Relaxed structures from a DFT study of C6H6 adsorbed on Ru(0001)

They can include metastable forms and reference structures, such as a clean host or a free molecule. Learned potentials proposed many of the starting structures, and made any amorphous part.

A slab (C6H6Ru64), relaxed in rev-vdW-DF2 with the first 32 atoms held:
76
Lattice="10.8425 0 0 -5.4212 9.3898 0 0 0 22.5" pbc="T T F"
Ru 0 1.565 6
Ru 2.711 1.565 6
Ru 5.421 1.565 6
Ru 8.132 1.565 6
Ru -1.355 3.912 6
Ru 1.355 3.912 6
Ru 4.066 3.912 6
Ru 6.777 3.912 6
Ru -2.711 6.26 6
Ru 0 6.26 6
Ru 2.711 6.26 6
Ru 5.421 6.26 6
Ru -4.066 8.607 6
Ru -1.355 8.607 6
Ru 1.355 8.607 6
Ru 4.066 8.607 6
Ru 1.355 0.783 8.138
Ru 4.066 0.783 8.138
Ru 6.777 0.783 8.138
Ru 9.487 0.783 8.138
Ru 0 3.13 8.138
Ru 2.711 3.13 8.138
Ru 5.421 3.13 8.138
Ru 8.132 3.13 8.138
Ru -1.355 5.477 8.138
Ru 1.355 5.477 8.138
Ru 4.066 5.477 8.138
Ru 6.777 5.477 8.138
Ru -2.711 7.825 8.138
Ru 0 7.825 8.138
Ru 2.711 7.825 8.138
Ru 5.421 7.825 8.138
Ru 0.008 1.567 10.27
Ru 2.716 1.559 10.268
Ru 5.427 1.569 10.27
Ru 8.139 1.561 10.264
Ru -1.342 3.906 10.272
Ru 1.361 3.909 10.256
Ru 4.073 3.908 10.256
Ru 6.776 3.906 10.27
Ru -2.703 6.249 10.275
Ru 0.005 6.257 10.27
Ru 2.718 6.257 10.256
Ru 5.429 6.258 10.268
Ru -4.064 8.606 10.274
Ru -1.343 8.607 10.275
Ru 1.367 8.599 10.271
Ru 4.069 8.6 10.27
Ru 1.352 0.751 12.321
Ru 4.078 0.755 12.322
Ru 6.778 0.783 12.327
Ru 9.488 0.782 12.326
Ru -0.022 3.111 12.325
Ru 5.45 3.114 12.322
Ru 8.133 3.128 12.327
Ru -1.377 5.482 12.321
Ru 6.807 5.481 12.321
Ru -2.707 7.823 12.328
Ru -0.015 7.842 12.321
Ru 5.446 7.843 12.322
Ru 2.715 7.854 12.325
Ru 2.711 3.077 12.418
Ru 1.318 5.501 12.42
Ru 4.114 5.5 12.418
C 1.99 3.441 14.517
C 3.42 3.426 14.517
C 1.272 4.715 14.521
C 4.164 4.684 14.516
C 2 5.945 14.519
C 3.462 5.931 14.518
H 3.929 2.542 14.908
H 1.462 2.567 14.904
H 0.252 4.716 14.912
H 5.186 4.664 14.902
H 1.507 6.84 14.906
H 3.973 6.814 14.91

A slab (C6H6Ru64), relaxed in rev-vdW-DF2 with the first 32 atoms held:
76
Lattice="10.8425 0 0 -5.4212 9.3898 0 0 0 22.5" pbc="T T F"
Ru 0 1.565 6
Ru 2.711 1.565 6
Ru 5.421 1.565 6
Ru 8.132 1.565 6
Ru -1.355 3.912 6
Ru 1.355 3.912 6
Ru 4.066 3.912 6
Ru 6.777 3.912 6
Ru -2.711 6.26 6
Ru 0 6.26 6
Ru 2.711 6.26 6
Ru 5.421 6.26 6
Ru -4.066 8.607 6
Ru -1.355 8.607 6
Ru 1.355 8.607 6
Ru 4.066 8.607 6
Ru 1.355 0.783 8.138
Ru 4.066 0.783 8.138
Ru 6.777 0.783 8.138
Ru 9.487 0.783 8.138
Ru 0 3.13 8.138
Ru 2.711 3.13 8.138
Ru 5.421 3.13 8.138
Ru 8.132 3.13 8.138
Ru -1.355 5.477 8.138
Ru 1.355 5.477 8.138
Ru 4.066 5.477 8.138
Ru 6.777 5.477 8.138
Ru -2.711 7.825 8.138
Ru 0 7.825 8.138
Ru 2.711 7.825 8.138
Ru 5.421 7.825 8.138
Ru 2.716 6.257 10.241
Ru 0.002 1.563 10.275
Ru 2.718 1.559 10.281
Ru 5.433 1.562 10.277
Ru 8.139 1.557 10.259
Ru -1.345 3.909 10.259
Ru 1.366 3.906 10.27
Ru 4.069 3.908 10.269
Ru 6.781 3.91 10.26
Ru -2.703 6.251 10.276
Ru 0.008 6.259 10.269
Ru 5.426 6.259 10.269
Ru -4.057 8.604 10.281
Ru -1.348 8.603 10.28
Ru 1.36 8.6 10.269
Ru 4.076 8.601 10.269
Ru 1.351 0.784 12.331
Ru 4.082 0.785 12.33
Ru 6.775 0.815 12.322
Ru 9.497 0.814 12.323
Ru -0.024 3.103 12.323
Ru 2.712 3.084 12.344
Ru 5.451 3.106 12.322
Ru 8.134 3.128 12.331
Ru -1.386 5.462 12.322
Ru 6.811 5.463 12.322
Ru -2.706 7.809 12.33
Ru -0.028 7.84 12.347
Ru 5.462 7.845 12.343
Ru 1.328 5.453 12.374
Ru 4.1 5.457 12.363
Ru 2.718 7.856 12.372
C 2.682 4.825 14.457
C 1.429 5.532 14.526
C 3.941 5.53 14.511
C 1.444 6.972 14.458
C 3.923 6.972 14.463
C 2.685 7.706 14.523
H 2.683 3.76 14.734
H 0.522 7.505 14.734
H 4.845 7.502 14.743
H 0.551 5.025 14.933
H 4.814 5.024 14.93
H 2.684 8.717 14.935

A slab (C6H6Ru64), relaxed in rev-vdW-DF2 with the first 32 atoms held:
76
Lattice="10.8425 0 0 -5.4212 9.3898 0 0 0 22.5" pbc="T T F"
Ru 0 1.565 6
Ru 2.711 1.565 6
Ru 5.421 1.565 6
Ru 8.132 1.565 6
Ru -1.355 3.912 6
Ru 1.355 3.912 6
Ru 4.066 3.912 6
Ru 6.777 3.912 6
Ru -2.711 6.26 6
Ru 0 6.26 6
Ru 2.711 6.26 6
Ru 5.421 6.26 6
Ru -4.066 8.607 6
Ru -1.355 8.607 6
Ru 1.355 8.607 6
Ru 4.066 8.607 6
Ru 1.355 0.783 8.138
Ru 4.066 0.783 8.138
Ru 6.777 0.783 8.138
Ru 9.487 0.783 8.138
Ru 0 3.13 8.138
Ru 2.711 3.13 8.138
Ru 5.421 3.13 8.138
Ru 8.132 3.13 8.138
Ru -1.355 5.477 8.138
Ru 1.355 5.477 8.138
Ru 4.066 5.477 8.138
Ru 6.777 5.477 8.138
Ru -2.711 7.825 8.138
Ru 0 7.825 8.138
Ru 2.711 7.825 8.138
Ru 5.421 7.825 8.138
Ru 0.005 1.562 10.269
Ru 2.718 1.562 10.256
Ru 5.429 1.563 10.268
Ru 8.139 1.554 10.275
Ru -1.343 3.912 10.275
Ru 1.367 3.904 10.271
Ru 4.069 3.905 10.27
Ru 6.778 3.911 10.274
Ru -2.705 6.254 10.268
Ru 0.006 6.263 10.27
Ru 2.717 6.256 10.264
Ru 5.429 6.262 10.27
Ru -4.06 8.604 10.256
Ru -1.348 8.603 10.256
Ru 1.355 8.601 10.27
Ru 4.079 8.601 10.271
Ru 6.807 0.786 12.321
Ru 9.465 0.787 12.321
Ru -0.015 3.148 12.321
Ru 5.446 3.148 12.322
Ru 8.136 3.128 12.328
Ru 2.715 3.159 12.324
Ru -1.343 5.45 12.322
Ru 6.773 5.447 12.322
Ru 1.357 5.478 12.327
Ru 4.067 5.477 12.326
Ru 0.028 7.809 12.322
Ru 2.711 7.823 12.327
Ru 5.399 7.806 12.325
Ru 1.317 0.806 12.419
Ru 4.113 0.806 12.418
Ru -2.71 7.772 12.418
C 1.271 0.021 14.52
C 3.461 1.237 14.518
C 1.999 1.251 14.519
C -3.433 8.137 14.517
C -2.003 8.122 14.518
C -1.259 9.381 14.516
H 0.25 0.022 14.911
H 1.505 2.146 14.906
H 3.972 2.12 14.909
H -1.493 7.237 14.908
H -3.961 7.263 14.904
H -0.237 9.361 14.903
